Relaxed point defects in InIBr (C2)

Each is one defect in a periodic cell, named by the atoms that it adds and removes. Nearby atoms may have rearranged, and its site needn't be the most stable one. Unless it was free, the lattice is the bulk crystal's, which may come from another functional.

One interstitial Zn atom (Br16I16In16Zn, charge -1, atomic moments summing to 0.7 μB), relaxed in r2SCAN+rVV10:
49
Lattice="-10.1043 -8.6073 -0.3245 10.1043 -8.6073 0.3245 0.6974 -8.6073 10.9976" pbc="T T T"
Br -6.965 -6.91 -0.059
Br -2.063 -11.532 -0.005
In 0.52 -8.49 0.126
In -0.672 -4.599 0.067
In 5.523 -8.884 0.341
Br 7.751 -10.459 0.431
Br 3.36 -7.317 0.458
Zn -3.046 -5.404 0.529
I -5.227 -10.154 2.141
I -0.07 -14.421 2.373
I 0.399 -6.01 2.391
I 4.671 -10.299 2.569
I 5.725 -14.583 3
I -4.583 -14.489 3.134
I 0.409 -10.25 3.242
I 0.509 -18.726 3.261
Br 2.532 -15.71 5.333
In -4.612 -12.947 5.342
Br -2.605 -11.407 5.303
Br -6.621 -11.396 5.44
In 0.297 -4.266 5.4
In 0.4 -8.71 5.478
Br 2.481 -7.256 5.485
In 0.478 -17.249 5.551
Br -1.581 -15.769 5.649
In 5.412 -8.896 5.6
In 5.507 -17.175 5.736
In 5.531 -13.219 5.72
In 0.574 -12.974 5.738
Br 7.514 -11.456 5.747
Br -1.631 -7.173 5.669
Br 3.456 -11.527 5.803
I -4.765 -14.44 7.63
I 0.491 -18.761 7.805
I 0.362 -10.161 7.786
I 5.385 -14.599 8.21
I 0.842 -23.054 8.634
I -5.025 -18.86 8.597
I 1.017 -14.633 8.76
I 5.517 -18.689 8.896
Br -2.271 -16.296 10.285
In 5.535 -21.308 10.705
In -9.384 -17.225 10.666
In -4.558 -17.393 10.82
In 0.59 -21.74 10.99
Br 2.757 -20.281 10.954
Br 2.024 -11.548 10.982
Br 7.795 -15.462 11.147
In 5.555 -13.115 11.143

One interstitial Zn atom (Br16I16In16Zn, charge +1, atomic moments summing to 0.7 μB), loosely relaxed in r2SCAN+rVV10:
49
Lattice="-10.1043 -8.6073 -0.3245 10.1043 -8.6073 0.3245 0.6974 -8.6073 10.9976" pbc="T T T"
Br -7.11 -7.079 -0.188
In -4.966 -12.954 -0.063
Br -2.17 -2.718 0.011
Br -2.067 -11.493 0.118
In -0.098 -4.237 0.054
Br 2.946 -7.594 0.771
I -5.142 -10.104 2.067
I -0.049 -14.458 2.297
I -0.296 -5.781 2.272
Zn 2.799 -8.793 2.832
I 4.911 -10.285 2.92
I -4.469 -14.567 3.064
I 0.535 -10.227 3.114
I 0.394 -18.695 3.241
I 5.443 -14.441 3.372
Br 2.489 -7.439 4.912
Br -2.546 -11.468 5.047
Br -6.693 -11.511 5.178
In -4.603 -12.955 5.257
In -4.693 -8.665 5.326
Br 2.415 -15.731 5.526
In 0.298 -8.798 5.497
Br -1.602 -7.178 5.487
In -4.38 -17.294 5.582
In 0.407 -17.29 5.557
In 0.473 -13.088 5.628
Br -1.587 -15.71 5.748
In 5.392 -13.1 5.728
In 10.408 -12.81 5.705
Br 7.443 -11.538 5.67
Br 3.359 -11.616 6.086
I -4.837 -14.434 7.539
I 0.356 -18.846 7.782
I 0.35 -10.134 7.808
I 5.534 -14.607 7.997
I 5.523 -18.831 8.543
I 0.739 -23.028 8.634
I -4.283 -18.856 8.611
I 0.86 -14.4 8.808
Br -2.431 -15.638 10.613
In -4.526 -12.909 10.594
In -4.408 -17.247 10.797
In 0.408 -17.141 10.799
Br 2.649 -20.033 10.921
In 0.571 -25.694 10.981
In 0.666 -21.639 10.979
Br 7.772 -15.653 11.044
Br 2.622 -11.332 10.988
In 6.083 -17.695 11.111

One interstitial Zn atom (Br16I16In16Zn, charge -3, atomic moments summing to 0.7 μB), relaxed in r2SCAN+rVV10:
49
Lattice="-10.1043 -8.6073 -0.3245 10.1043 -8.6073 0.3245 0.6974 -8.6073 10.9976" pbc="T T T"
Br -2.034 -11.599 -0.051
In -5.152 -8.72 -0.122
Br -2.06 -2.989 0.244
Br -7.19 -7.256 0.271
In -0.167 -8.906 0.578
I -5.159 -10.3 2.1
I -0.24 -14.497 2.297
I 5.066 -10.156 2.349
I 0.122 -5.865 2.351
I -5.048 -14.542 2.656
Zn -2.043 -8.701 2.825
I 0.497 -18.751 3.207
I 0.96 -10.465 3.156
I 5.336 -14.314 3.405
Br -2.453 -11.551 5.1
In -9.174 -12.863 5.199
In -3.73 -8.352 5.17
In -4.43 -13.383 5.296
Br 2.363 -15.804 5.389
Br -6.389 -11.526 5.43
In -0.426 -8.744 5.407
In 0.3 -17.275 5.486
Br -1.758 -15.77 5.515
Br 7.315 -10.95 5.523
Br 2.03 -7.229 5.456
In 0.599 -12.764 5.575
In 4.884 -8.513 5.57
Br 3.613 -11.463 5.687
In 5.813 -13.006 5.806
Br 8.125 -14.438 6.229
I 0.329 -18.71 7.8
I 0.534 -10.287 7.904
I -4.943 -14.582 7.956
I 4.787 -14.372 7.984
I -4.457 -18.742 8.567
I 0.862 -23.247 8.744
I 5.876 -18.91 8.784
I 0.568 -14.605 8.756
Br 2.702 -20.157 10.656
In -4.488 -13.012 10.711
Br -2.433 -15.785 10.806
Br 7.739 -15.818 10.755
In 0.588 -8.822 10.817
In 0.725 -21.731 10.989
In 5.74 -17.372 11.028
Br 3.58 -16.034 11
In 0.661 -13.1 10.988
Br 2.712 -11.583 11.041
In 5.717 -13.038 11.101

One interstitial Zn atom (Br16I16In16Zn, charge -4), loosely relaxed in r2SCAN+rVV10:
49
Lattice="-10.1043 -8.6073 -0.3245 10.1043 -8.6073 0.3245 0.6974 -8.6073 10.9976" pbc="T T T"
In -0.068 -12.304 0.095
In 0.21 -17.03 0.195
Br -3.116 -11.206 0.248
Br 6.953 -7.537 0.686
Br -2.422 -2.942 0.664
I 0.645 -14.607 2.301
I -0.092 -5.794 2.3
I 4.377 -10.19 2.469
I -5.594 -9.604 2.643
Zn -1.345 -3.499 2.761
I -5.303 -14.051 3.05
I 0.614 -19.025 3.067
I 0.299 -10.344 3.149
I 5.869 -14.432 3.213
In -4.46 -17.066 5.08
Br -1.854 -15.647 5.135
Br -2.742 -11.454 5.116
Br 7.429 -11.519 5.083
In 0.215 -13.385 5.302
In -4.926 -12.717 5.399
In 0.468 -9.011 5.523
Br 2.428 -7.4 5.486
In 5.137 -13.253 5.56
Br -1.539 -7.446 5.626
Br 3.533 -11.301 5.734
In 0.674 -17.105 5.805
In 5.486 -17.127 5.787
Br 3.122 -15.013 5.852
Br -6.828 -11.121 5.967
In 0.41 -21.729 6.147
I -4.85 -14.447 7.493
I 6.34 -13.995 7.936
I 0.515 -10.412 7.871
I -0.176 -19.217 8.011
I -4.087 -18.321 7.986
I 0.296 -14.928 8.52
I 6.534 -18.816 8.828
I 0.596 -23.249 8.92
Br 3.227 -20.042 10.256
Br -6.228 -16.07 10.547
Br 3.629 -16.052 10.539
In 0.949 -12.585 10.552
In 0.253 -17.352 10.666
In -4.608 -13.223 10.703
In -4.38 -17.997 10.801
Br -2.523 -16.061 10.859
Br 3.723 -11.276 10.88
In 5.576 -17.635 11.081
In 5.763 -13.478 11.116

One interstitial B atom (BBr16I16In16, charge +1), loosely relaxed in r2SCAN+rVV10:
49
Lattice="-10.1043 -8.6073 -0.3245 10.1043 -8.6073 0.3245 0.6974 -8.6073 10.9976" pbc="T T T"
Br -7.202 -7.061 -0.042
Br -2.122 -11.384 0.071
In -0.36 -4.685 0.107
In 4.956 -12.957 0.234
In 4.979 -8.73 0.175
Br 2.998 -7.142 0.211
Br -2.103 -2.885 0.189
Br 1.87 -3.149 0.439
I -0.233 -14.457 2.224
B -7.909 -11.499 2.235
I -5.816 -10.31 2.153
I -0.372 -6.223 2.309
I 4.909 -10.181 2.459
I 0.365 -18.467 3.005
I -4.838 -14.43 3.107
I 0.497 -10.195 3.233
I 5.493 -14.528 3.361
In -8.882 -12.84 4.233
Br -2.615 -11.442 5.092
In 0.374 -12.93 5.334
Br -1.63 -15.837 5.428
Br 2.446 -15.798 5.443
In -4.597 -12.997 5.412
Br 7.494 -11.393 5.507
In -4.47 -8.597 5.488
In 0.436 -17.297 5.582
In 5.522 -12.963 5.586
In 0.389 -8.775 5.558
Br 2.455 -7.305 5.587
Br 3.437 -11.5 5.69
Br -6.544 -11.362 5.729
In 5.442 -8.716 5.664
Br -1.596 -7.215 5.712
I 0.228 -18.932 7.691
I -4.521 -14.508 7.666
I 0.302 -10.345 7.8
I 5.422 -14.451 7.886
I 0.676 -22.971 8.638
I -4.788 -18.907 8.604
I 0.785 -14.453 8.722
I 5.895 -18.831 8.918
In 0.59 -8.419 10.587
In -4.633 -17.361 10.815
In 0.695 -17.399 10.839
Br 2.665 -20.078 10.92
Br -2.457 -16.086 10.882
In 0.599 -21.578 10.962
Br 7.714 -15.776 11.091
In 5.908 -13.122 11.06

One interstitial B atom (BBr16I16In16, charge +2, atomic moments summing to 0.6 μB), loosely relaxed in r2SCAN+rVV10:
49
Lattice="-10.1043 -8.6073 -0.3245 10.1043 -8.6073 0.3245 0.6974 -8.6073 10.9976" pbc="T T T"
Br -3.142 -7.488 -0.054
Br -7.242 -6.989 0.008
Br -2.114 -11.355 0.079
In -0.469 -4.713 0.11
In 4.93 -8.695 0.213
Br -2.142 -2.865 0.216
In 4.899 -12.891 0.28
Br 2.995 -7.049 0.296
Br 1.869 -3.128 0.373
B -7.865 -11.279 2.028
I -5.832 -10.267 2.115
I -0.255 -14.437 2.236
I -0.415 -6.078 2.429
I 4.84 -10.167 2.478
I 0.452 -18.635 3.017
I -4.853 -14.353 3.122
I 0.49 -10.208 3.268
I 5.507 -14.525 3.398
In 2.247 -4.649 3.778
Br -2.676 -11.393 5.045
Br -1.642 -16.054 5.194
In 0.344 -12.933 5.344
Br 2.44 -15.779 5.461
In -4.564 -12.991 5.527
In 5.491 -12.956 5.601
Br 7.424 -11.335 5.554
In 0.344 -8.806 5.596
In 0.487 -17.33 5.661
Br -6.727 -11.62 5.746
Br 3.38 -11.524 5.74
In 5.404 -8.823 5.692
Br -1.658 -7.264 5.729
Br 2.399 -7.292 5.655
In 5.608 -17.189 5.877
I -4.293 -14.53 7.712
I 0.192 -18.882 7.797
I 0.277 -10.366 7.831
I 5.397 -14.451 7.908
I 0.603 -22.966 8.649
I -4.852 -18.852 8.587
I 0.823 -14.449 8.761
I 5.791 -18.777 8.929
In -4.674 -17.251 10.73
Br 2.636 -20.046 10.938
In 0.712 -17.414 10.932
In 10.638 -16.998 10.929
In 5.99 -13.09 10.93
In 0.591 -21.574 10.974
Br 7.687 -15.768 11.154

One interstitial B atom (BBr16I16In16, charge +3), relaxed in r2SCAN+rVV10:
49
Lattice="-10.1043 -8.6073 -0.3245 10.1043 -8.6073 0.3245 0.6974 -8.6073 10.9976" pbc="T T T"
In -4.907 -12.741 -0.11
In -5.04 -8.652 -0.095
Br -3.031 -7.092 -0.059
In -0.004 -13.016 0.038
Br -2.011 -11.414 -0.029
Br -7.077 -7.118 0.036
In 4.814 -12.943 0.215
In 5.045 -8.647 0.18
Br 2.797 -7.059 0.654
Br -1.799 -2.54 0.852
I -5.091 -10.211 2.144
I -0.267 -14.533 2.25
I -0.182 -5.259 2.326
I 4.704 -10.019 2.469
B -1 -3.042 2.566
I 0.91 -18.93 3.006
I -4.634 -14.504 3.119
I 0.301 -10.071 3.26
I 5.642 -14.504 3.39
Br 7.974 -11.561 4.486
Br 2.453 -15.954 4.947
Br -1.641 -15.979 5.311
In 0.133 -12.821 5.338
Br -2.69 -11.422 5.273
In 0.369 -17.46 5.42
In -9.372 -13.104 5.436
In -4.669 -13.044 5.405
In -4.382 -8.774 5.378
Br 2.401 -7.237 5.487
In 4.267 -13.878 5.617
Br 3.198 -11.615 5.567
Br -6.635 -11.444 5.614
In 0.282 -8.686 5.612
In 5.329 -8.596 5.685
Br -1.62 -7.008 5.676
I -4.532 -14.564 7.646
I 0.239 -18.883 7.703
I 0.215 -10.26 7.827
I 5.148 -14.517 8.075
I -4.234 -18.691 8.584
I 0.492 -14.548 8.565
I 0.863 -23.095 8.74
I 5.636 -18.767 8.949
In -9.332 -17.118 10.468
Br 2.828 -11.518 10.685
In 1.84 -13.807 10.755
Br 7.668 -15.664 10.945
Br 2.637 -20.005 10.988
In 0.396 -17.452 10.974

One interstitial B atom (BBr16I16In16, atomic moments summing to 0.7 μB), loosely relaxed in r2SCAN+rVV10:
49
Lattice="-10.1043 -8.6073 -0.3245 10.1043 -8.6073 0.3245 0.6974 -8.6073 10.9976" pbc="T T T"
Br -6.92 -7.247 -0.056
Br -1.892 -11.349 0.147
Br -1.949 -2.903 0.099
In 4.932 -8.684 0.363
Br 2.899 -7.145 0.444
I -5.144 -10.391 1.981
I -0.009 -14.49 2.247
I 4.877 -10.358 2.51
I -0.326 -6.102 2.604
I -4.569 -14.509 2.992
I -3.921 -6.82 3.021
I 0.427 -18.915 3.135
I 0.313 -10.196 3.284
B -1.971 -6.75 3.797
Br 2.444 -15.72 5.098
In 4.708 -12.963 5.137
In 0.47 -17.305 5.321
In -4.816 -13.157 5.303
Br -6.843 -11.632 5.422
Br -2.83 -11.547 5.358
Br 2.329 -7.045 5.416
Br -1.586 -15.793 5.462
In 0.005 -12.987 5.503
Br 7.274 -11.649 5.484
In 5.682 -8.861 5.599
Br -1.679 -7.244 5.636
In 0.073 -21.344 5.7
In 1.259 -9.302 5.671
In 5.074 -17.29 6.165
Br 3.188 -10.777 6.539
I -4.781 -14.609 7.61
I 0.406 -18.667 7.703
I 5.227 -14.472 7.823
I -0.322 -9.926 7.799
I -3.873 -18.923 8.442
I 0.74 -14.475 8.485
I 0.631 -23.086 8.717
I 5.764 -18.793 9.058
Br 2.824 -11.145 10.437
Br -2.244 -15.923 10.462
In -4.291 -13.042 10.614
In -4.279 -17.499 10.717
Br 2.801 -20.151 10.789
In 0.636 -17.262 10.769
In 5.581 -13.031 10.772
In 0.939 -12.932 10.811
In 0.667 -8.729 10.935
In 0.733 -21.603 10.991
Br 7.711 -15.856 11.17

One interstitial B atom (BBr16I16In16, charge -1), relaxed in r2SCAN+rVV10:
49
Lattice="-10.1043 -8.6073 -0.3245 10.1043 -8.6073 0.3245 0.6974 -8.6073 10.9976" pbc="T T T"
Br -7.26 -7.295 -0.138
Br -3.228 -7.334 -0.026
In -0.148 -12.905 0.105
Br -1.419 -3.431 0.248
In 5.35 -12.508 0.276
Br -1.826 -10.996 0.278
Br 2.923 -7.388 0.364
B 2.113 -5.673 1.102
In -6.094 -13.188 1.449
I -5.389 -10.371 1.959
I -0.461 -14.564 2.227
I 5.624 -9.857 2.172
I 0.644 -6.129 2.738
I 0.319 -19.027 3.198
I 5.5 -14.433 3.277
I 0.674 -10.184 3.268
I -4.719 -14.431 3.63
Br -2.665 -11.446 4.777
Br 2.417 -15.876 4.984
Br -6.814 -11.558 5.143
In 0.249 -13.039 5.317
In -4.638 -8.616 5.259
In 0.446 -17.404 5.396
In 5.368 -8.909 5.415
Br -1.631 -15.945 5.493
Br -1.614 -7.197 5.5
In 5.333 -13.123 5.65
In 0.34 -8.868 5.619
In 0.375 -21.661 5.735
Br 7.464 -11.721 5.664
Br 3.359 -11.531 5.785
In -4.607 -12.436 6.1
Br 2.42 -7.532 6.208
I -4.469 -14.567 7.742
I 0.461 -18.753 7.778
I 5.115 -14.742 7.828
I -0.293 -10.421 7.765
I -3.864 -18.779 8.36
I 0.671 -14.522 8.361
I 5.543 -18.955 8.496
I 0.101 -23.065 8.896
Br 2.765 -10.812 10.074
In -4.593 -17.474 10.584
In 1.592 -13.114 10.593
In 7.084 -16.61 10.669
Br -3.42 -22.259 10.811
In 0.452 -17.028 10.825
Br 2.771 -20.308 10.971
In 0.503 -9.005 10.972
